Relaxed structures from a DFT study of an adlayer of CH3 on Si/Ti-terminated Ti5Si3(0001)

They can include metastable forms and reference structures, such as a clean host or a free molecule. Learned potentials proposed many of the starting structures, and made any amorphous part.

A slab (C16H48Si36Ti54, net moment 1.1 μB), relaxed in rev-vdW-DF2 with the first 48 atoms held:
154
Lattice="12.894 0 0 -6.447 11.1665 0 0 0 25" pbc="T T F"
Si 6.447 0.807 6
Si 2.525 1.458 6
Si 10.369 1.458 6
Ti 0 1.858 6
Ti 4.838 2.793 6
Ti 8.056 2.793 6
Si 0 4.529 6
Si 3.922 5.18 6
Si 8.972 5.18 6
Ti 6.447 5.58 6
Ti -1.609 6.515 6
Ti 1.609 6.515 6
Si 6.447 8.251 6
Si -2.525 8.902 6
Si 2.525 8.902 6
Ti 0 9.303 6
Ti -4.838 10.237 6
Ti 4.838 10.237 6
Ti 4.298 0 7.276
Ti 8.596 0 7.276
Ti -2.149 3.722 7.276
Ti 2.149 3.722 7.276
Ti -4.298 7.444 7.276
Ti 4.298 7.444 7.276
Ti 1.609 0.929 8.552
Ti 11.285 0.929 8.552
Ti 6.447 1.864 8.552
Si 3.922 2.264 8.552
Si 8.972 2.264 8.552
Si 0 2.915 8.552
Ti 4.838 4.651 8.552
Ti 8.056 4.651 8.552
Ti 0 5.586 8.552
Si -2.525 5.987 8.552
Si 2.525 5.987 8.552
Si 6.447 6.637 8.552
Ti -1.609 8.373 8.552
Ti 1.609 8.373 8.552
Ti 6.447 9.308 8.552
Si -3.922 9.709 8.552
Si 3.922 9.709 8.552
Si 0 10.36 8.552
Ti 4.298 0 9.829
Ti 8.596 0 9.829
Ti -2.149 3.722 9.829
Ti 2.149 3.722 9.829
Ti -4.298 7.444 9.829
Ti 4.298 7.444 9.829
Ti 4.891 2.825 11.049
Ti 7.993 2.809 11.038
Si -0.002 4.503 11.004
Si 8.967 5.172 11.001
Ti 6.44 5.573 11.018
Si 10.319 1.51 11.078
Si 3.911 5.195 11.081
Ti -1.628 6.515 11.069
Ti 1.601 6.532 11.064
Si 6.452 8.296 11.066
Si -2.552 8.911 11.094
Si 2.569 8.91 11.126
Ti 0.013 9.23 11.105
Ti 4.852 10.299 11.088
Si 6.457 0.766 11.198
Si 2.574 1.486 11.22
Ti -0.001 1.833 11.183
Ti -4.799 10.262 11.234
Ti -2.181 3.788 12.466
Ti 8.486 7.324 12.451
Ti 4.454 7.454 12.461
Ti 2.247 11.16 12.454
Ti 2.125 3.748 12.567
Ti -2.148 11.078 12.627
Ti -0.024 5.738 13.214
Ti 5.021 4.546 13.348
Ti 7.93 4.608 13.261
Ti 11.213 1.005 13.405
Ti -1.638 8.296 13.399
Si 3.99 2.226 13.473
Ti 6.4 9.541 13.478
Si 0.116 10.353 13.539
Si 2.639 6.025 13.552
Ti 1.542 8.29 13.563
Ti 6.526 1.845 13.71
Si -4.019 9.491 13.72
Ti 1.582 0.979 13.759
Si -2.686 5.932 13.836
Si -0.063 3.146 13.864
Si 6.392 6.705 13.996
Si 3.873 9.449 13.959
H 9.705 0.135 14.197
H 8.076 0.724 14.157
Si 9.643 2.893 14.547
C 9.079 1.118 14.604
H -2.017 11 14.71
C 3.488 3.55 14.869
H 2.412 3.818 14.875
C 6.654 3.859 14.873
C -0.141 7.17 14.908
C -2.506 10.002 14.854
C 12.581 0.213 14.951
H 4.035 4.487 15.137
H -0.227 6.092 15.212
H -1.707 9.296 15.176
H 11.73 0.869 15.304
H 7.513 4.472 15.26
H 0.56 0.753 15.41
H 6.86 2.863 15.35
H -1.055 7.613 15.363
H 6.74 8.749 15.401
C -5.095 9.063 15.387
C 0.721 9.815 15.362
H 5.824 4.179 15.522
C 2.656 6.477 15.473
H 1.602 9.149 15.453
H 8.994 0.754 15.637
H 0.61 7.52 15.62
H 3.652 2.904 15.74
H 2.426 7.515 15.744
H -4.571 8.151 15.688
H 6.051 10.557 15.67
C -0.035 3.393 15.817
C -2.857 6.224 15.779
H 3.694 6.366 15.805
H -3.058 10.145 15.789
H 1.116 10.74 15.782
C 2.338 1.085 15.947
C 6.028 1.298 15.946
C 6.202 6.593 15.974
H -2.924 7.292 16.036
C 3.956 9.575 15.955
H 5.553 0.332 16.15
H 3.427 1.087 16.064
H -0.783 4.161 16.05
H 1.994 5.826 16.065
H 9.097 5.765 16.117
H -0.035 9.442 16.065
H 0.943 3.762 16.159
H -4.979 9.827 16.163
H 5.559 5.767 16.301
H 4.886 9.135 16.338
H 3.922 10.612 16.318
H 1.96 2.017 16.391
H 5.356 2.068 16.361
H -0.284 2.505 16.414
H -2.036 5.799 16.374
H 5.735 7.498 16.382
C 9.712 3.084 16.468
H 7.17 6.466 16.482
H 3.152 9.037 16.472
H 1.964 0.293 16.62
H 6.931 1.331 16.589
H 10.234 2.207 16.888
H 8.678 3.056 16.855
H 10.193 3.977 16.869

A slab (C17H51Si36Ti54, net moment 1.1 μB), relaxed in rev-vdW-DF2 with the first 48 atoms held:
158
Lattice="12.894 0 0 -6.447 11.1665 0 0 0 25" pbc="T T F"
Si 6.447 0.807 6
Si 2.525 1.458 6
Si 10.369 1.458 6
Ti 0 1.858 6
Ti 4.838 2.793 6
Ti 8.056 2.793 6
Si 0 4.529 6
Si 3.922 5.18 6
Si 8.972 5.18 6
Ti 6.447 5.58 6
Ti -1.609 6.515 6
Ti 1.609 6.515 6
Si 6.447 8.251 6
Si -2.525 8.902 6
Si 2.525 8.902 6
Ti 0 9.303 6
Ti -4.838 10.237 6
Ti 4.838 10.237 6
Ti 4.298 0 7.276
Ti 8.596 0 7.276
Ti -2.149 3.722 7.276
Ti 2.149 3.722 7.276
Ti -4.298 7.444 7.276
Ti 4.298 7.444 7.276
Ti 1.609 0.929 8.552
Ti 11.285 0.929 8.552
Ti 6.447 1.864 8.552
Si 3.922 2.264 8.552
Si 8.972 2.264 8.552
Si 0 2.915 8.552
Ti 4.838 4.651 8.552
Ti 8.056 4.651 8.552
Ti 0 5.586 8.552
Si -2.525 5.987 8.552
Si 2.525 5.987 8.552
Si 6.447 6.637 8.552
Ti -1.609 8.373 8.552
Ti 1.609 8.373 8.552
Ti 6.447 9.308 8.552
Si -3.922 9.709 8.552
Si 3.922 9.709 8.552
Si 0 10.36 8.552
Ti 4.298 0 9.829
Ti 8.596 0 9.829
Ti -2.149 3.722 9.829
Ti 2.149 3.722 9.829
Ti -4.298 7.444 9.829
Ti 4.298 7.444 9.829
Si 10.375 1.478 10.956
Ti 4.93 2.855 10.997
Si 0.005 4.482 10.999
Ti 6.489 5.547 11.019
Ti -1.568 6.537 10.973
Ti 0.041 1.806 11.061
Ti 8.067 2.8 11.129
Si 3.953 5.207 11.127
Si 9.031 5.202 11.109
Ti 1.636 6.491 11.051
Si 6.414 8.267 11.104
Si 2.56 8.881 11.079
Ti -0.006 9.232 11.128
Ti 4.84 10.258 11.062
Si 6.454 0.778 11.177
Si -2.583 8.913 11.233
Ti -4.859 10.303 11.235
Si 2.596 1.519 11.252
Ti 8.72 0.005 12.383
Ti 10.745 3.633 12.539
Ti 8.353 7.387 12.468
Ti 2.132 3.82 12.587
Ti 4.429 7.415 12.598
Ti -2.15 11.111 12.62
Ti 11.4 0.914 13.194
Ti -0.032 5.815 13.172
Si 4.012 2.286 13.31
Ti 7.951 4.541 13.34
Si -2.655 6.032 13.335
Ti 1.5 8.341 13.39
Ti 5.069 4.686 13.487
Si 0.146 10.443 13.527
Ti 6.411 9.562 13.552
Si -4.035 9.537 13.685
Ti 1.606 1.018 13.821
Ti 6.455 1.83 13.765
Si 2.488 6.029 13.812
Ti -1.723 8.3 13.75
Si 3.811 9.679 13.811
Si 9.072 2.016 13.864
Si -0.02 3.144 13.87
Si 6.949 6.641 14.441
H 4.277 7.458 14.501
H 4.28 0.074 14.579
H 10.633 3.746 14.631
C 3.403 3.408 14.733
H 2.338 3.75 14.738
C 10.039 4.69 14.693
C 0.076 7.245 14.8
C -2.55 10.193 14.781
C 12.521 0.303 14.934
C 5.096 6.765 14.873
C 6.553 3.797 14.955
H 3.998 4.267 15.116
H 9.043 4.437 15.117
H 11.64 0.967 15.162
H 4.63 5.808 15.208
H -0.075 6.205 15.191
H -1.685 9.603 15.18
H -0.796 7.755 15.327
H 1.69 9.172 15.324
C 0.867 9.909 15.294
H 0.481 0.851 15.427
H 6.516 2.76 15.402
H 7.454 4.206 15.447
H 0.9 7.587 15.441
C -5.162 9.331 15.448
H -2.397 5.25 15.521
H 6.734 8.852 15.548
H 3.494 2.709 15.567
H 5.766 4.241 15.602
H 1.359 10.825 15.624
H -3.095 10.359 15.717
H 5.93 10.682 15.677
C 9.213 2.03 15.837
C -0.088 3.434 15.826
C 2.478 6.031 15.84
H -3.511 7.155 15.821
H -4.479 8.57 15.818
C 3.966 9.583 15.806
H 5.203 7.23 15.868
C -2.506 7.557 15.928
C 5.892 1.203 15.968
H 5.477 0.203 16.125
C 2.222 1.176 16.105
H 10.228 2.325 16.142
H -0.757 4.273 16.069
H 0.14 9.593 16.059
H -5.123 10.174 16.134
H 9.04 1.01 16.206
H 3.307 1.081 16.248
H 0.901 3.692 16.222
H 1.499 5.703 16.202
H 2.668 7.035 16.246
H 3.24 8.864 16.21
H 4.935 9.245 16.198
H 3.206 5.37 16.33
H 3.754 10.561 16.259
H 5.178 1.91 16.428
H -0.449 2.562 16.393
H 8.507 2.686 16.364
C 7.322 6.359 16.383
H -1.915 6.778 16.441
H 1.932 2.157 16.503
H 6.797 1.254 16.599
H 8.265 5.85 16.623
H -2.549 8.404 16.637
H 1.774 0.466 16.823
H 6.51 5.734 16.788
H 7.308 7.293 16.965

A slab (C17H51Si36Ti54, net moment 1 μB), relaxed in rev-vdW-DF2 with the first 48 atoms held:
158
Lattice="12.894 0 0 -6.447 11.1665 0 0 0 25" pbc="T T F"
Si 6.447 0.807 6
Si 2.525 1.458 6
Si 10.369 1.458 6
Ti 0 1.858 6
Ti 4.838 2.793 6
Ti 8.056 2.793 6
Si 0 4.529 6
Si 3.922 5.18 6
Si 8.972 5.18 6
Ti 6.447 5.58 6
Ti -1.609 6.515 6
Ti 1.609 6.515 6
Si 6.447 8.251 6
Si -2.525 8.902 6
Si 2.525 8.902 6
Ti 0 9.303 6
Ti -4.838 10.237 6
Ti 4.838 10.237 6
Ti 4.298 0 7.276
Ti 8.596 0 7.276
Ti -2.149 3.722 7.276
Ti 2.149 3.722 7.276
Ti -4.298 7.444 7.276
Ti 4.298 7.444 7.276
Ti 1.609 0.929 8.552
Ti 11.285 0.929 8.552
Ti 6.447 1.864 8.552
Si 3.922 2.264 8.552
Si 8.972 2.264 8.552
Si 0 2.915 8.552
Ti 4.838 4.651 8.552
Ti 8.056 4.651 8.552
Ti 0 5.586 8.552
Si -2.525 5.987 8.552
Si 2.525 5.987 8.552
Si 6.447 6.637 8.552
Ti -1.609 8.373 8.552
Ti 1.609 8.373 8.552
Ti 6.447 9.308 8.552
Si -3.922 9.709 8.552
Si 3.922 9.709 8.552
Si 0 10.36 8.552
Ti 4.298 0 9.829
Ti 8.596 0 9.829
Ti -2.149 3.722 9.829
Ti 2.149 3.722 9.829
Ti -4.298 7.444 9.829
Ti 4.298 7.444 9.829
Si 10.372 1.472 10.969
Ti 4.916 2.841 11.032
Ti 8.011 2.805 11.027
Si 0.008 4.488 10.987
Si 8.992 5.157 11.036
Ti 6.452 5.54 11.036
Ti 1.561 6.548 10.967
Ti 0.049 1.838 11.092
Si 3.898 5.196 11.072
Ti -1.596 6.516 11.059
Si -2.568 8.916 11.104
Si 2.541 8.92 11.099
Ti -0.008 9.269 11.075
Ti 4.855 10.217 11.078
Si 6.457 0.785 11.207
Si 6.442 8.2 11.176
Si 2.598 1.507 11.259
Ti -4.867 10.263 11.294
Ti 10.661 3.597 12.452
Ti -4.184 7.318 12.521
Ti 8.719 0.313 12.58
Ti 2.215 3.902 12.612
Ti 4.096 7.334 12.58
Ti -2.184 11.061 12.627
Ti 11.505 0.862 13.157
Ti 0.087 5.709 13.178
Ti 7.917 4.502 13.302
Si 3.986 2.199 13.387
Ti 4.963 4.572 13.446
Si 6.438 6.643 13.365
Ti -1.608 8.262 13.419
Ti 1.444 8.28 13.391
Si 0.114 10.403 13.472
Ti 6.389 9.482 13.551
Si -0.001 3.093 13.731
Si -4.035 9.504 13.749
Si 3.765 9.666 13.673
Ti 1.594 0.952 13.809
Ti 6.451 1.827 13.784
Si -2.398 5.767 13.798
Si 2.407 6.03 14.09
H 8.733 0.047 14.45
Si 9.629 2.6 14.482
H 8.712 7.121 14.548
C 7.901 6.352 14.624
H 4.224 7.359 14.713
H -1.971 10.962 14.699
C 3.389 3.371 14.788
H 2.339 3.743 14.777
C 5.11 6.697 14.812
C -0.02 7.164 14.833
C 12.549 0.182 14.929
C 8.542 1.083 14.869
H 8.445 5.416 14.912
C -2.528 9.999 14.852
C 6.54 3.804 14.954
H 11.65 0.841 15.136
H -0.126 6.088 15.124
H 7.476 1.188 15.246
H 4.037 4.183 15.197
H -0.968 7.622 15.244
H -1.791 9.228 15.19
H 7.608 3.971 15.257
H 4.736 5.762 15.273
C 0.632 9.768 15.306
H 0.494 0.731 15.439
H 6.34 2.792 15.426
H 1.509 9.095 15.369
C -5.144 9.103 15.504
H 3.429 2.655 15.612
H 7.406 6.575 15.579
H 5.691 7.136 15.637
H 0.695 7.495 15.594
H 6.776 8.582 15.567
C 0.006 3.339 15.682
H 6.008 4.41 15.713
C 3.929 9.523 15.668
H 5.958 10.552 15.665
C -2.502 6.042 15.81
H -3.066 10.188 15.788
H 0.985 10.653 15.831
H 8.961 0.843 15.863
H -0.668 4.176 15.886
H -4.429 8.374 15.904
H -0.143 9.335 15.948
H 3.156 8.84 16.044
H 4.871 9.104 16.045
C 2.227 1.021 16.072
H 0.994 3.609 16.068
C 2.488 5.987 16.081
H -2.724 7.09 16.072
H 3.313 0.959 16.187
C 5.751 1.273 16.168
H -5.171 9.938 16.202
H 3.791 10.496 16.162
H 5.386 0.251 16.312
H -0.362 2.479 16.256
H 9.611 5.435 16.278
H -1.566 5.783 16.319
C 9.865 2.907 16.396
H 1.904 1.973 16.518
H 4.965 1.959 16.518
H 3.216 5.298 16.535
H 1.508 5.686 16.478
H 2.717 6.982 16.494
H 10.48 3.75 16.709
H 1.815 0.263 16.759
H 10.314 2 16.838
H 6.583 1.405 16.889
H 8.867 3.02 16.858

A slab (C17H51Si36Ti54, net moment 1 μB), relaxed in rev-vdW-DF2 with the first 48 atoms held:
158
Lattice="12.894 0 0 -6.447 11.1665 0 0 0 25" pbc="T T F"
Si 6.447 0.807 6
Si 2.525 1.458 6
Si 10.369 1.458 6
Ti 0 1.858 6
Ti 4.838 2.793 6
Ti 8.056 2.793 6
Si 0 4.529 6
Si 3.922 5.18 6
Si 8.972 5.18 6
Ti 6.447 5.58 6
Ti -1.609 6.515 6
Ti 1.609 6.515 6
Si 6.447 8.251 6
Si -2.525 8.902 6
Si 2.525 8.902 6
Ti 0 9.303 6
Ti -4.838 10.237 6
Ti 4.838 10.237 6
Ti 4.298 0 7.276
Ti 8.596 0 7.276
Ti -2.149 3.722 7.276
Ti 2.149 3.722 7.276
Ti -4.298 7.444 7.276
Ti 4.298 7.444 7.276
Ti 1.609 0.929 8.552
Ti 11.285 0.929 8.552
Ti 6.447 1.864 8.552
Si 3.922 2.264 8.552
Si 8.972 2.264 8.552
Si 0 2.915 8.552
Ti 4.838 4.651 8.552
Ti 8.056 4.651 8.552
Ti 0 5.586 8.552
Si -2.525 5.987 8.552
Si 2.525 5.987 8.552
Si 6.447 6.637 8.552
Ti -1.609 8.373 8.552
Ti 1.609 8.373 8.552
Ti 6.447 9.308 8.552
Si -3.922 9.709 8.552
Si 3.922 9.709 8.552
Si 0 10.36 8.552
Ti 4.298 0 9.829
Ti 8.596 0 9.829
Ti -2.149 3.722 9.829
Ti 2.149 3.722 9.829
Ti -4.298 7.444 9.829
Ti 4.298 7.444 9.829
Ti 7.936 2.832 10.935
Si -0.008 4.524 10.961
Si 9 5.175 10.98
Ti -1.563 6.564 10.974
Si 10.306 1.542 11.128
Ti -0.023 1.84 11.124
Ti 4.846 2.803 11.142
Si 3.91 5.201 11.129
Ti 6.456 5.607 11.115
Ti 1.596 6.526 11.089
Si -2.542 8.925 11.061
Si 2.566 8.894 11.119
Ti 0.006 9.215 11.086
Ti 4.876 10.312 11.076
Si 6.434 0.758 11.162
Si 2.526 1.453 11.205
Si 6.441 8.273 11.167
Ti -4.8 10.216 11.277
Ti -4.149 7.298 12.444
Ti 2.257 11.106 12.42
Ti 1.981 3.722 12.462
Ti -2.07 3.948 12.473
Ti 4.316 7.54 12.575
Ti -2.184 11.123 12.629
Ti 8.009 4.393 13.209
Ti -0.076 5.734 13.215
H 8.35 1.962 13.251
Ti 11.23 0.924 13.425
Ti 5.027 4.529 13.431
Ti -1.647 8.27 13.361
Si 0.121 10.341 13.502
Si 3.814 2.307 13.625
Si 2.585 5.928 13.636
Ti 1.458 8.262 13.592
Ti 6.299 9.522 13.557
Ti 6.399 1.721 13.659
Si 6.658 6.58 13.688
Ti 1.543 0.984 13.759
Si -4.068 9.442 13.852
Si -0.032 3.146 14.027
H 9.406 0.534 14.109
Si -2.728 5.895 14.078
C 8.85 1.585 14.254
Si 3.629 9.833 14.303
H 4.482 7.241 14.445
H -1.942 11.022 14.6
Si 10.035 3.006 14.658
C 6.673 3.653 14.794
C 4.675 8.315 14.792
C -2.462 10.032 14.782
C -0.225 7.174 14.903
C 12.595 0.175 14.998
H 8.204 1.322 15.108
H 7.716 3.969 15.115
H 5.746 8.382 15.062
H -1.673 9.305 15.086
C 3.797 3.533 15.241
H -0.3 6.096 15.205
H 6.608 2.611 15.292
H 4.198 4.568 15.274
H -1.17 7.605 15.318
C 0.663 9.797 15.335
H 0.593 0.712 15.431
H 11.746 0.824 15.366
H 2.733 3.678 15.427
H 1.484 9.065 15.485
H 6.066 4.129 15.569
C 2.474 6.384 15.584
H 0.489 7.539 15.646
C -4.884 9.055 15.649
C 6.47 6.325 15.677
H 6.095 10.499 15.706
H 1.13 10.701 15.712
H 4.258 8.21 15.805
H -2.912 10.241 15.756
C 2.366 1.135 15.934
H 2.339 7.444 15.86
H -4.396 8.106 15.89
H 6.96 8.909 15.897
H 3.455 1.115 16.038
C 0.044 3.442 15.958
H 7.279 5.688 16.041
H 5.515 5.885 15.998
C -2.833 6.051 16.028
H 3.448 6.131 16.026
H -0.132 9.514 16.038
C 6.057 1.198 16.098
H 4.25 3.024 16.098
H 1.703 5.805 16.106
H 5.521 0.256 16.242
H 1.051 3.78 16.233
H -0.652 4.239 16.248
H 6.56 7.257 16.238
C 3.458 10.324 16.23
H -2.924 7.107 16.323
H -4.56 9.834 16.343
H 9.397 0.107 16.439
H 2.028 2.075 16.383
H 9.181 5.535 16.434
H 1.979 0.358 16.615
H 5.485 1.966 16.643
H -0.186 2.556 16.568
C 9.925 2.931 16.571
H -1.953 5.658 16.556
H 7.003 1.112 16.668
H 4.458 10.392 16.682
H 2.919 9.543 16.794
H 10.339 1.972 16.916
H 8.857 2.945 16.852
H 10.43 3.726 17.121

A slab (C18H54Si36Ti54, net moment 1.2 μB), relaxed in rev-vdW-DF2 with the first 48 atoms held:
162
Lattice="12.894 0 0 -6.447 11.1665 0 0 0 25" pbc="T T F"
Si 6.447 0.807 6
Si 2.525 1.458 6
Si 10.369 1.458 6
Ti 0 1.858 6
Ti 4.838 2.793 6
Ti 8.056 2.793 6
Si 0 4.529 6
Si 3.922 5.18 6
Si 8.972 5.18 6
Ti 6.447 5.58 6
Ti -1.609 6.515 6
Ti 1.609 6.515 6
Si 6.447 8.251 6
Si -2.525 8.902 6
Si 2.525 8.902 6
Ti 0 9.303 6
Ti -4.838 10.237 6
Ti 4.838 10.237 6
Ti 4.298 0 7.276
Ti 8.596 0 7.276
Ti -2.149 3.722 7.276
Ti 2.149 3.722 7.276
Ti -4.298 7.444 7.276
Ti 4.298 7.444 7.276
Ti 1.609 0.929 8.552
Ti 11.285 0.929 8.552
Ti 6.447 1.864 8.552
Si 3.922 2.264 8.552
Si 8.972 2.264 8.552
Si 0 2.915 8.552
Ti 4.838 4.651 8.552
Ti 8.056 4.651 8.552
Ti 0 5.586 8.552
Si -2.525 5.987 8.552
Si 2.525 5.987 8.552
Si 6.447 6.637 8.552
Ti -1.609 8.373 8.552
Ti 1.609 8.373 8.552
Ti 6.447 9.308 8.552
Si -3.922 9.709 8.552
Si 3.922 9.709 8.552
Si 0 10.36 8.552
Ti 4.298 0 9.829
Ti 8.596 0 9.829
Ti -2.149 3.722 9.829
Ti 2.149 3.722 9.829
Ti -4.298 7.444 9.829
Ti 4.298 7.444 9.829
Si 10.336 1.44 11.005
Ti -0.015 1.82 11.049
Ti 4.912 2.812 10.983
Ti -1.506 6.572 11.025
Ti 4.87 10.241 10.995
Ti -4.943 10.263 11.011
Si 6.48 0.786 11.094
Si 2.524 1.475 11.111
Ti 8.066 2.821 11.129
Si 0.048 4.498 11.05
Si 3.925 5.174 11.135
Ti 6.464 5.536 11.104
Ti 1.638 6.498 11.086
Si 6.428 8.224 11.121
Si 2.535 8.912 11.108
Si -2.588 8.951 11.079
Si 9.014 5.223 11.153
Ti -0.02 9.338 11.158
Ti -2.095 3.727 12.353
Ti 4.271 0.287 12.481
Ti 2.398 3.528 12.64
Ti -4.304 7.473 12.554
Ti 4.289 7.627 12.586
Ti 2.248 11.054 12.612
Ti 11.404 0.785 13.219
Ti 6.439 2.038 13.339
Si -3.875 9.823 13.336
Ti 5.046 4.418 13.409
Ti -1.631 8.366 13.409
Ti 0.041 5.436 13.455
Si -2.43 5.982 13.464
Ti 1.56 8.298 13.531
Ti 6.408 9.537 13.466
Si 9.22 2.247 13.633
Si -0.017 2.923 13.565
Si -0.205 10.364 13.618
Si 2.723 5.864 13.741
Si 6.477 6.53 13.678
Ti 8.306 4.686 13.814
Ti 1.704 0.893 13.936
H -0.197 7.286 14.377
H 4.418 7.433 14.476
Si 3.601 10.02 14.493
Si 4.174 1.817 14.588
H 2.145 3.753 14.553
H 8.521 7.52 14.634
H 8.418 0.33 14.654
C -1.135 6.698 14.695
C -4.463 8.632 14.729
C 7.322 0.224 14.799
C 4.66 8.487 14.823
C 12.608 0.176 14.957
C 2.564 2.794 14.985
C 6.54 3.669 14.964
H 6.957 1.218 15.125
H 5.748 8.588 15.069
H 11.722 0.811 15.217
H 7.424 8.84 15.172
H 1.686 2.176 15.333
C -1.226 9.62 15.315
C -0.283 3.667 15.371
H 7.431 4.168 15.438
H -2.116 8.966 15.363
H 0.533 0.769 15.46
H 6.573 2.729 15.534
H 5.709 4.202 15.479
H -0.123 4.77 15.486
C 9.324 2.391 15.6
H -3.82 8.905 15.577
H -1.585 10.603 15.627
H -1.319 3.511 15.684
C 3.014 5.622 15.685
C 6.394 6.487 15.689
C 1.587 8.256 15.738
H 6.106 10.523 15.701
H 0.798 10.814 15.73
H -1.213 6.748 15.788
H 10.15 1.727 15.881
H 9.607 3.385 15.934
H 3.755 4.823 15.856
C 9.232 5.43 15.856
H 4.329 8.33 15.861
H 2.861 3.163 15.978
H -2.611 5.148 16.002
H 5.367 6.308 16.02
H -3.719 6.512 16.039
H 0.884 7.461 16.043
H 0.382 3.221 16.125
H 6.728 7.433 16.135
H -0.542 9.221 16.07
C 2.203 0.042 16.159
H 8.443 2.084 16.178
H 2.095 5.328 16.215
H 7.024 5.736 16.151
H 3.399 6.516 16.178
H 2.524 8.002 16.236
H 1.257 9.174 16.241
H -3.25 10.787 16.327
H -4.969 10.43 16.433
C 3.496 10.494 16.414
C 4.739 1.72 16.476
H 5.655 1.145 16.677
H 8.688 4.96 16.699
H 2.656 11.139 16.692
H 4.922 2.748 16.831
H 4.407 11.004 16.758
H 2.066 0.845 16.907
H 3.405 9.588 17.029
H 3.96 1.301 17.119
H -1.419 5.749 18.186
H 0.227 6.464 18.15
H 0.017 4.699 18.381
C -0.405 5.687 18.6
H -0.444 5.834 19.686

A slab (C18H54Si36Ti54, net moment 1 μB), relaxed in rev-vdW-DF2 with the first 48 atoms held:
162
Lattice="12.894 0 0 -6.447 11.1665 0 0 0 25" pbc="T T F"
Si 6.447 0.807 6
Si 2.525 1.458 6
Si 10.369 1.458 6
Ti 0 1.858 6
Ti 4.838 2.793 6
Ti 8.056 2.793 6
Si 0 4.529 6
Si 3.922 5.18 6
Si 8.972 5.18 6
Ti 6.447 5.58 6
Ti -1.609 6.515 6
Ti 1.609 6.515 6
Si 6.447 8.251 6
Si -2.525 8.902 6
Si 2.525 8.902 6
Ti 0 9.303 6
Ti -4.838 10.237 6
Ti 4.838 10.237 6
Ti 4.298 0 7.276
Ti 8.596 0 7.276
Ti -2.149 3.722 7.276
Ti 2.149 3.722 7.276
Ti -4.298 7.444 7.276
Ti 4.298 7.444 7.276
Ti 1.609 0.929 8.552
Ti 11.285 0.929 8.552
Ti 6.447 1.864 8.552
Si 3.922 2.264 8.552
Si 8.972 2.264 8.552
Si 0 2.915 8.552
Ti 4.838 4.651 8.552
Ti 8.056 4.651 8.552
Ti 0 5.586 8.552
Si -2.525 5.987 8.552
Si 2.525 5.987 8.552
Si 6.447 6.637 8.552
Ti -1.609 8.373 8.552
Ti 1.609 8.373 8.552
Ti 6.447 9.308 8.552
Si -3.922 9.709 8.552
Si 3.922 9.709 8.552
Si 0 10.36 8.552
Ti 4.298 0 9.829
Ti 8.596 0 9.829
Ti -2.149 3.722 9.829
Ti 2.149 3.722 9.829
Ti -4.298 7.444 9.829
Ti 4.298 7.444 9.829
Ti 4.906 2.847 11.025
Si 8.979 5.199 10.954
Ti 6.411 5.542 11.046
Ti 1.562 6.538 11.027
Ti -1.519 6.578 11.038
Ti -4.913 10.245 10.991
Ti 4.895 10.247 11.019
Si 6.47 0.785 11.111
Si 2.52 1.468 11.128
Si 10.338 1.452 11.088
Ti -0.019 1.825 11.115
Ti 8.06 2.779 11.058
Si 6.442 8.201 11.078
Si -2.583 8.925 11.119
Si 2.532 8.933 11.071
Ti -0.023 9.351 11.09
Si 0.011 4.508 11.187
Si 3.858 5.21 11.192
Ti 4.276 0.263 12.482
Ti -2.251 4.019 12.48
Ti 2.252 3.542 12.61
Ti -4.143 7.213 12.584
Ti 4.254 7.7 12.571
Ti 2.353 11.004 12.709
Ti 7.876 4.509 13.165
Si -3.797 9.689 13.246
Ti 1.38 8.223 13.301
Ti 11.387 0.82 13.367
Ti 6.406 2.033 13.351
Ti -1.399 8.293 13.363
Ti 6.566 9.372 13.365
Si -0.147 2.994 13.512
Ti 4.879 4.509 13.482
Si -0.139 10.41 13.589
Si 9.207 2.315 13.742
Ti -0.137 5.603 13.73
Si 2.622 5.904 13.652
Si 6.443 6.603 13.672
Ti 1.727 0.788 13.846
H 1.979 3.72 14.518
H 4.436 7.451 14.514
Si 4.144 1.9 14.553
Si -2.763 5.389 14.566
H -4.26 7.407 14.635
H 8.456 0.399 14.686
C -4.38 8.531 14.678
C 7.354 0.293 14.798
C 6.586 3.767 14.847
H -0.606 7.229 14.769
C 2.458 2.773 14.92
C 6.213 10.936 14.88
H -2.354 7.722 15.048
C 4.514 8.434 15.041
H 5.543 8.808 15
Si 3.091 9.633 14.97
H 6.973 1.278 15.143
H 7.54 4.292 15.126
H 7.48 8.688 15.064
H 5.123 11.1 15.125
H 1.63 2.093 15.25
C -1.661 6.877 15.158
H 1.043 7.72 15.234
H -2.233 9.462 15.233
C -0.738 2.534 15.33
C -1.195 9.793 15.261
H 0.294 0.583 15.404
H 11.388 1.751 15.421
H 5.83 4.349 15.408
C 3.381 5.496 15.427
H 6.638 2.861 15.468
H 4.126 4.667 15.489
H -1.24 3.446 15.643
H -3.796 8.842 15.56
H 6.421 10.133 15.604
H -1.324 10.825 15.599
C 9.176 2.267 15.724
C 6.557 6.582 15.694
C 1.752 8.412 15.75
H 0.793 10.873 15.72
H 2.721 3.133 15.927
C 0.314 5.212 15.924
H 3.822 6.346 15.944
H 7.464 6.047 15.971
H -0.654 9.236 16.037
C 2.23 0.051 16.077
H 9.528 1.298 16.076
H 0.029 2.29 16.082
H 9.874 3.009 16.099
H 2.568 5.124 16.055
H 4.517 8.064 16.08
H 8.217 2.455 16.221
H 0.956 4.353 16.154
H 5.713 6.078 16.174
H -1.462 6.852 16.238
H 6.626 7.565 16.174
H -3.18 10.937 16.277
C 9.57 5.227 16.45
H 0.777 6.099 16.388
H 2.332 7.728 16.384
H 1.131 9.012 16.428
H -4.83 10.355 16.372
C 4.691 1.872 16.455
H -0.604 5.031 16.499
H 5.61 1.313 16.689
H 8.711 4.587 16.674
H 1.979 0.841 16.81
H 4.878 2.917 16.755
H -3.555 6.239 16.819
C 3.35 10.361 16.774
H 4.231 11.006 16.904
H 3.909 1.486 17.119
H -2.478 4.864 17.057
H 2.478 10.897 17.174
H 3.506 9.479 17.418
